Relaxed structures from a DFT study of AlCl3 adsorbed on bare Pd(111)

They can include metastable forms and reference structures, such as a clean host or a free molecule. Learned potentials proposed many of the starting structures, and made any amorphous part.

A slab (AlCl3Pd64), relaxed in r2SCAN+rVV10 with the first 32 atoms held:
68
Lattice="11.0037 0 0 -5.5019 9.5295 0 0 0 28" pbc="T T F"
Pd 0 1.589 5
Pd 2.751 1.589 5
Pd 5.503 1.589 5
Pd 8.254 1.589 5
Pd -1.375 3.971 5
Pd 1.375 3.971 5
Pd 4.127 3.971 5
Pd 6.878 3.971 5
Pd -2.751 6.354 5
Pd 0 6.354 5
Pd 2.751 6.354 5
Pd 5.503 6.354 5
Pd -4.127 8.736 5
Pd -1.375 8.736 5
Pd 1.375 8.736 5
Pd 4.127 8.736 5
Pd 1.375 0.794 7.246
Pd 4.127 0.794 7.246
Pd 6.878 0.794 7.246
Pd 9.629 0.794 7.246
Pd 0 3.177 7.246
Pd 2.751 3.177 7.246
Pd 5.503 3.177 7.246
Pd 8.254 3.177 7.246
Pd -1.375 5.559 7.246
Pd 1.375 5.559 7.246
Pd 4.127 5.559 7.246
Pd 6.878 5.559 7.246
Pd -2.751 7.942 7.246
Pd 0 7.942 7.246
Pd 2.751 7.942 7.246
Pd 5.503 7.942 7.246
Pd -1.369 2.386 9.472
Pd 1.381 2.382 9.475
Pd 4.132 2.38 9.473
Pd 6.884 2.382 9.474
Pd -2.736 4.767 9.517
Pd -0.003 4.767 9.518
Pd 2.754 4.761 9.475
Pd 5.509 4.761 9.475
Pd -4.116 7.142 9.473
Pd -1.37 7.133 9.517
Pd 1.376 7.14 9.472
Pd 4.132 7.144 9.473
Pd -5.496 9.527 9.474
Pd -2.744 9.526 9.476
Pd 0.004 9.524 9.474
Pd 2.757 9.527 9.471
Pd 0.025 1.564 11.727
Pd 2.771 1.584 11.733
Pd 5.515 1.581 11.728
Pd 8.261 1.561 11.725
Pd 1.419 3.946 11.74
Pd 6.861 3.947 11.737
Pd 4.141 3.956 11.733
Pd 2.784 6.344 11.727
Pd 5.498 6.345 11.73
Pd -4.122 8.743 11.731
Pd 1.403 8.742 11.725
Pd 4.144 8.725 11.733
Pd -1.363 8.762 11.737
Pd -1.359 3.914 11.798
Pd -2.781 6.37 11.797
Pd 0.056 6.369 11.798
Al -1.371 5.556 13.74
Cl -1.369 3.482 14.392
Cl -3.165 6.59 14.399
Cl 0.426 6.591 14.392

A slab (AlCl3Pd64), relaxed in r2SCAN+rVV10 with the first 32 atoms held:
68
Lattice="11.0037 0 0 -5.5019 9.5295 0 0 0 28" pbc="T T F"
Pd 0 1.589 5
Pd 2.751 1.589 5
Pd 5.503 1.589 5
Pd 8.254 1.589 5
Pd -1.375 3.971 5
Pd 1.375 3.971 5
Pd 4.127 3.971 5
Pd 6.878 3.971 5
Pd -2.751 6.354 5
Pd 0 6.354 5
Pd 2.751 6.354 5
Pd 5.503 6.354 5
Pd -4.127 8.736 5
Pd -1.375 8.736 5
Pd 1.375 8.736 5
Pd 4.127 8.736 5
Pd 1.375 0.794 7.246
Pd 4.127 0.794 7.246
Pd 6.878 0.794 7.246
Pd 9.629 0.794 7.246
Pd 0 3.177 7.246
Pd 2.751 3.177 7.246
Pd 5.503 3.177 7.246
Pd 8.254 3.177 7.246
Pd -1.375 5.559 7.246
Pd 1.375 5.559 7.246
Pd 4.127 5.559 7.246
Pd 6.878 5.559 7.246
Pd -2.751 7.942 7.246
Pd 0 7.942 7.246
Pd 2.751 7.942 7.246
Pd 5.503 7.942 7.246
Pd 2.755 0.011 9.524
Pd -1.362 2.38 9.477
Pd 1.392 2.369 9.486
Pd 4.13 2.359 9.464
Pd 6.884 2.379 9.473
Pd -2.739 4.763 9.479
Pd 0.002 4.771 9.472
Pd 2.755 4.763 9.461
Pd 5.524 4.774 9.465
Pd -1.373 7.146 9.495
Pd 1.371 7.143 9.472
Pd 4.147 7.14 9.486
Pd 6.87 7.139 9.524
Pd -5.494 9.525 9.479
Pd 0.008 9.521 9.479
Pd 2.76 9.52 9.477
Pd 0.016 1.572 11.733
Pd 5.544 1.562 11.727
Pd 8.279 1.573 11.729
Pd 4.185 3.937 11.659
Pd 6.921 3.948 11.727
Pd -1.357 3.958 11.738
Pd 1.37 3.962 11.71
Pd 2.756 6.363 11.71
Pd -4.104 8.723 11.746
Pd 1.396 8.726 11.737
Pd 4.149 8.73 11.733
Pd 2.783 1.591 11.846
Pd -2.72 6.341 11.751
Pd 0.027 6.338 11.783
Pd 5.516 6.325 11.846
Pd -1.349 8.716 11.751
Al 2.872 4.695 13.66
Cl 2.974 2.547 14.25
Cl 4.783 5.681 14.25
Cl 1.199 5.66 14.608

A slab (AlCl3Pd64), relaxed in rev-vdW-DF2 with the first 32 atoms held:
68
Lattice="11.0752 0 0 -5.5376 9.5914 0 0 0 28.182" pbc="T T F"
Pd 0 1.599 5.033
Pd 2.769 1.599 5.033
Pd 5.539 1.599 5.033
Pd 8.308 1.599 5.033
Pd -1.384 3.997 5.033
Pd 1.384 3.997 5.033
Pd 4.154 3.997 5.033
Pd 6.923 3.997 5.033
Pd -2.769 6.395 5.033
Pd 0 6.395 5.033
Pd 2.769 6.395 5.033
Pd 5.539 6.395 5.033
Pd -4.154 8.793 5.033
Pd -1.384 8.793 5.033
Pd 1.384 8.793 5.033
Pd 4.154 8.793 5.033
Pd 1.384 0.799 7.293
Pd 4.154 0.799 7.293
Pd 6.923 0.799 7.293
Pd 9.692 0.799 7.293
Pd 0 3.198 7.293
Pd 2.769 3.198 7.293
Pd 5.539 3.198 7.293
Pd 8.308 3.198 7.293
Pd -1.384 5.595 7.293
Pd 1.384 5.595 7.293
Pd 4.154 5.595 7.293
Pd 6.923 5.595 7.293
Pd -2.769 7.994 7.293
Pd 0 7.994 7.293
Pd 2.769 7.994 7.293
Pd 5.539 7.994 7.293
Pd 0.001 0.001 9.532
Pd 2.769 0.001 9.534
Pd 8.308 0 9.532
Pd -1.38 2.405 9.541
Pd 1.385 2.406 9.541
Pd 4.153 2.398 9.534
Pd 6.925 2.399 9.535
Pd -2.761 4.793 9.543
Pd 2.763 4.792 9.541
Pd 5.538 4.796 9.534
Pd -4.15 7.192 9.533
Pd -1.378 7.189 9.542
Pd 1.38 7.186 9.541
Pd 4.153 7.193 9.531
Pd 0.001 9.59 9.535
Pd 0.001 4.796 9.615
Pd 0.01 1.57 11.791
Pd 2.787 1.578 11.801
Pd 5.545 1.595 11.799
Pd 8.306 1.576 11.797
Pd 4.181 3.992 11.801
Pd 6.909 3.994 11.798
Pd -2.78 6.401 11.795
Pd 2.799 6.401 11.791
Pd 5.547 6.394 11.805
Pd -4.148 8.785 11.805
Pd -1.389 8.805 11.798
Pd 1.405 8.805 11.797
Pd 4.167 8.785 11.801
Pd -1.422 3.968 11.879
Pd 1.439 3.965 11.881
Pd 0.007 6.442 11.879
Al 0.016 4.787 13.832
Cl -1.787 3.746 14.494
Cl 1.815 3.754 14.512
Cl 0.007 6.869 14.493

A slab (AlCl3Pd64), relaxed in vdW-DF2 with the first 32 atoms held:
68
Lattice="11.5682 0 0 -5.7841 10.0183 0 0 0 29.4364" pbc="T T F"
Pd 0 1.671 5.257
Pd 2.892 1.671 5.257
Pd 5.785 1.671 5.257
Pd 8.677 1.671 5.257
Pd -1.446 4.175 5.257
Pd 1.445 4.175 5.257
Pd 4.339 4.175 5.257
Pd 7.231 4.175 5.257
Pd -2.892 6.68 5.257
Pd 0 6.68 5.257
Pd 2.892 6.68 5.257
Pd 5.785 6.68 5.257
Pd -4.339 9.184 5.257
Pd -1.446 9.184 5.257
Pd 1.445 9.184 5.257
Pd 4.339 9.184 5.257
Pd 1.445 0.835 7.618
Pd 4.339 0.835 7.618
Pd 7.231 0.835 7.618
Pd 10.123 0.835 7.618
Pd 0 3.34 7.618
Pd 2.892 3.34 7.618
Pd 5.785 3.34 7.618
Pd 8.677 3.34 7.618
Pd -1.446 5.844 7.618
Pd 1.445 5.844 7.618
Pd 4.339 5.844 7.618
Pd 7.231 5.844 7.618
Pd -2.892 8.349 7.618
Pd 0 8.349 7.618
Pd 2.892 8.349 7.618
Pd 5.785 8.349 7.618
Pd 8.673 0.002 9.948
Pd 2.888 0.005 9.96
Pd 5.777 0.005 9.956
Pd 11.564 0.004 9.954
Pd -1.446 2.518 9.963
Pd 1.441 2.511 9.959
Pd 4.328 2.511 9.959
Pd 7.223 2.508 9.956
Pd -2.887 5.005 9.986
Pd -0.019 5.02 10.006
Pd 2.884 5.01 9.959
Pd 5.778 5.01 9.96
Pd -4.338 7.514 9.956
Pd -1.44 7.511 9.986
Pd 1.434 7.507 9.962
Pd 4.332 7.516 9.954
Pd 8.656 1.65 12.304
Pd 0.007 1.652 12.309
Pd 2.878 1.686 12.341
Pd 5.763 1.681 12.322
Pd 4.316 4.177 12.341
Pd 7.194 4.178 12.324
Pd -2.927 6.699 12.329
Pd 2.91 6.681 12.309
Pd 5.774 6.682 12.327
Pd -4.346 9.19 12.328
Pd -1.468 9.212 12.324
Pd 1.453 9.21 12.304
Pd 4.34 9.182 12.323
Pd -1.491 4.152 12.398
Pd 1.427 4.185 12.383
Pd -0.003 6.729 12.398
Al 0.683 4.622 14.693
Cl -1.323 3.742 15.04
Cl 0.44 6.799 15.04
Cl 2.217 3.738 15.893
